Relaxed structures from a DFT study of MoF2 adsorbed on Mo(110)

They can include metastable forms and reference structures, such as a clean host or a free molecule. Learned potentials proposed many of the starting structures, and made any amorphous part.

A slab (F2Mo65), relaxed in rev-vdW-DF2 with the first 32 atoms held:
67
Lattice="10.9074 0 0 -3.6358 10.2836 0 0 0 22.5" pbc="T T F"
Mo 0 0 6
Mo 2.727 0 6
Mo 5.454 0 6
Mo 8.181 0 6
Mo -0.909 2.571 6
Mo 1.818 2.571 6
Mo 4.545 2.571 6
Mo 7.272 2.571 6
Mo -1.818 5.142 6
Mo 0.909 5.142 6
Mo 3.636 5.142 6
Mo 6.363 5.142 6
Mo -2.727 7.713 6
Mo 0 7.713 6
Mo 2.727 7.713 6
Mo 5.454 7.713 6
Mo 0.909 1.285 8.226
Mo 3.636 1.285 8.226
Mo 6.363 1.285 8.226
Mo 9.089 1.285 8.226
Mo 0 3.856 8.226
Mo 2.727 3.856 8.226
Mo 5.454 3.856 8.226
Mo 8.181 3.856 8.226
Mo -0.909 6.427 8.226
Mo 1.818 6.427 8.226
Mo 4.545 6.427 8.226
Mo 7.272 6.427 8.226
Mo -1.818 8.998 8.226
Mo 0.909 8.998 8.226
Mo 3.636 8.998 8.226
Mo 6.363 8.998 8.226
Mo 3.657 5.172 10.426
Mo 7.251 10.254 10.426
Mo 2.72 0.006 10.478
Mo 5.444 0.007 10.465
Mo 8.178 0.004 10.464
Mo -0.901 2.567 10.478
Mo 1.818 2.571 10.453
Mo 4.537 2.575 10.478
Mo 7.271 2.571 10.458
Mo -1.809 5.135 10.465
Mo 0.915 5.136 10.478
Mo 6.365 5.138 10.464
Mo -2.723 7.712 10.464
Mo 0 7.713 10.458
Mo 2.722 7.713 10.464
Mo 5.454 7.713 10.469
Mo 0.895 1.266 12.617
Mo 6.361 1.291 12.603
Mo 9.069 1.282 12.604
Mo 2.741 3.876 12.617
Mo 5.474 3.86 12.604
Mo 8.182 3.851 12.603
Mo -0.904 6.428 12.603
Mo 1.814 6.448 12.604
Mo 4.54 6.42 12.586
Mo 7.271 6.428 12.598
Mo -1.815 8.978 12.604
Mo 0.903 8.998 12.603
Mo 3.636 8.998 12.598
Mo 6.368 9.006 12.586
Mo 3.703 1.238 12.728
Mo -0.068 3.904 12.728
Mo 1.818 2.572 14.494
F 3.414 1.443 14.913
F 0.222 3.701 14.914

A slab (F2Mo65), relaxed in rev-vdW-DF2 with the first 32 atoms held:
67
Lattice="10.9074 0 0 -3.6358 10.2836 0 0 0 22.5" pbc="T T F"
Mo 0 0 6
Mo 2.727 0 6
Mo 5.454 0 6
Mo 8.181 0 6
Mo -0.909 2.571 6
Mo 1.818 2.571 6
Mo 4.545 2.571 6
Mo 7.272 2.571 6
Mo -1.818 5.142 6
Mo 0.909 5.142 6
Mo 3.636 5.142 6
Mo 6.363 5.142 6
Mo -2.727 7.713 6
Mo 0 7.713 6
Mo 2.727 7.713 6
Mo 5.454 7.713 6
Mo 0.909 1.285 8.226
Mo 3.636 1.285 8.226
Mo 6.363 1.285 8.226
Mo 9.089 1.285 8.226
Mo 0 3.856 8.226
Mo 2.727 3.856 8.226
Mo 5.454 3.856 8.226
Mo 8.181 3.856 8.226
Mo -0.909 6.427 8.226
Mo 1.818 6.427 8.226
Mo 4.545 6.427 8.226
Mo 7.272 6.427 8.226
Mo -1.818 8.998 8.226
Mo 0.909 8.998 8.226
Mo 3.636 8.998 8.226
Mo 6.363 8.998 8.226
Mo 2.74 0.027 10.43
Mo 9.069 5.129 10.444
Mo 10.906 0 10.462
Mo -0.907 2.567 10.453
Mo 1.814 2.577 10.455
Mo 4.55 2.58 10.47
Mo 7.268 2.562 10.469
Mo 0.909 5.144 10.462
Mo 3.635 5.146 10.461
Mo 6.353 5.139 10.464
Mo 0.002 7.745 10.462
Mo 2.73 7.715 10.464
Mo 5.463 7.705 10.475
Mo 8.185 7.68 10.464
Mo 1.823 10.279 10.474
Mo 4.545 10.278 10.461
Mo 0.888 1.329 12.613
Mo 3.623 1.286 12.577
Mo 6.362 1.273 12.598
Mo 9.088 1.278 12.609
Mo 0.026 3.818 12.617
Mo 2.73 3.862 12.609
Mo 5.448 3.857 12.596
Mo 8.186 3.852 12.566
Mo -0.856 6.363 12.638
Mo 1.849 6.406 12.612
Mo 4.536 6.43 12.601
Mo 0.907 8.973 12.639
Mo 3.636 8.992 12.611
Mo 6.351 9.04 12.598
Mo -1.836 9.056 12.624
Mo 7.27 6.446 12.711
Mo -1.644 7.616 14.596
F 7.499 6.713 14.888
F -0.21 8.233 15.662

A slab (F2Mo65), relaxed in rev-vdW-DF2 with the first 32 atoms held:
67
Lattice="10.9074 0 0 -3.6358 10.2836 0 0 0 22.5" pbc="T T F"
Mo 0 0 6
Mo 2.727 0 6
Mo 5.454 0 6
Mo 8.181 0 6
Mo -0.909 2.571 6
Mo 1.818 2.571 6
Mo 4.545 2.571 6
Mo 7.272 2.571 6
Mo -1.818 5.142 6
Mo 0.909 5.142 6
Mo 3.636 5.142 6
Mo 6.363 5.142 6
Mo -2.727 7.713 6
Mo 0 7.713 6
Mo 2.727 7.713 6
Mo 5.454 7.713 6
Mo 0.909 1.285 8.226
Mo 3.636 1.285 8.226
Mo 6.363 1.285 8.226
Mo 9.089 1.285 8.226
Mo 0 3.856 8.226
Mo 2.727 3.856 8.226
Mo 5.454 3.856 8.226
Mo 8.181 3.856 8.226
Mo -0.909 6.427 8.226
Mo 1.818 6.427 8.226
Mo 4.545 6.427 8.226
Mo 7.272 6.427 8.226
Mo -1.818 8.998 8.226
Mo 0.909 8.998 8.226
Mo 3.636 8.998 8.226
Mo 6.363 8.998 8.226
Mo 3.627 5.112 10.434
Mo -2.719 7.743 10.435
Mo -0.003 0.007 10.461
Mo 2.734 0.01 10.47
Mo 5.457 0.005 10.459
Mo 1.811 2.561 10.47
Mo 4.548 2.564 10.462
Mo 7.256 2.576 10.482
Mo 9.996 2.566 10.459
Mo -1.811 5.136 10.452
Mo 0.905 5.141 10.451
Mo 6.329 5.126 10.466
Mo 0.005 7.714 10.451
Mo 2.721 7.719 10.452
Mo 5.487 7.728 10.466
Mo 4.561 10.278 10.482
Mo 9.102 1.25 12.613
Mo 0.893 1.278 12.602
Mo 3.652 1.293 12.602
Mo 6.35 1.32 12.612
Mo -0.002 3.846 12.612
Mo 8.242 3.835 12.591
Mo 2.735 3.857 12.562
Mo -0.851 6.413 12.614
Mo 1.76 6.442 12.613
Mo 7.377 6.397 12.592
Mo 4.44 6.458 12.592
Mo -1.827 8.999 12.562
Mo 0.91 9.008 12.612
Mo 3.574 9.019 12.591
Mo 5.497 3.894 12.779
Mo 6.319 8.961 12.781
Mo 5.909 6.427 14.488
F 5.635 4.455 14.91
F 6.179 8.401 14.911
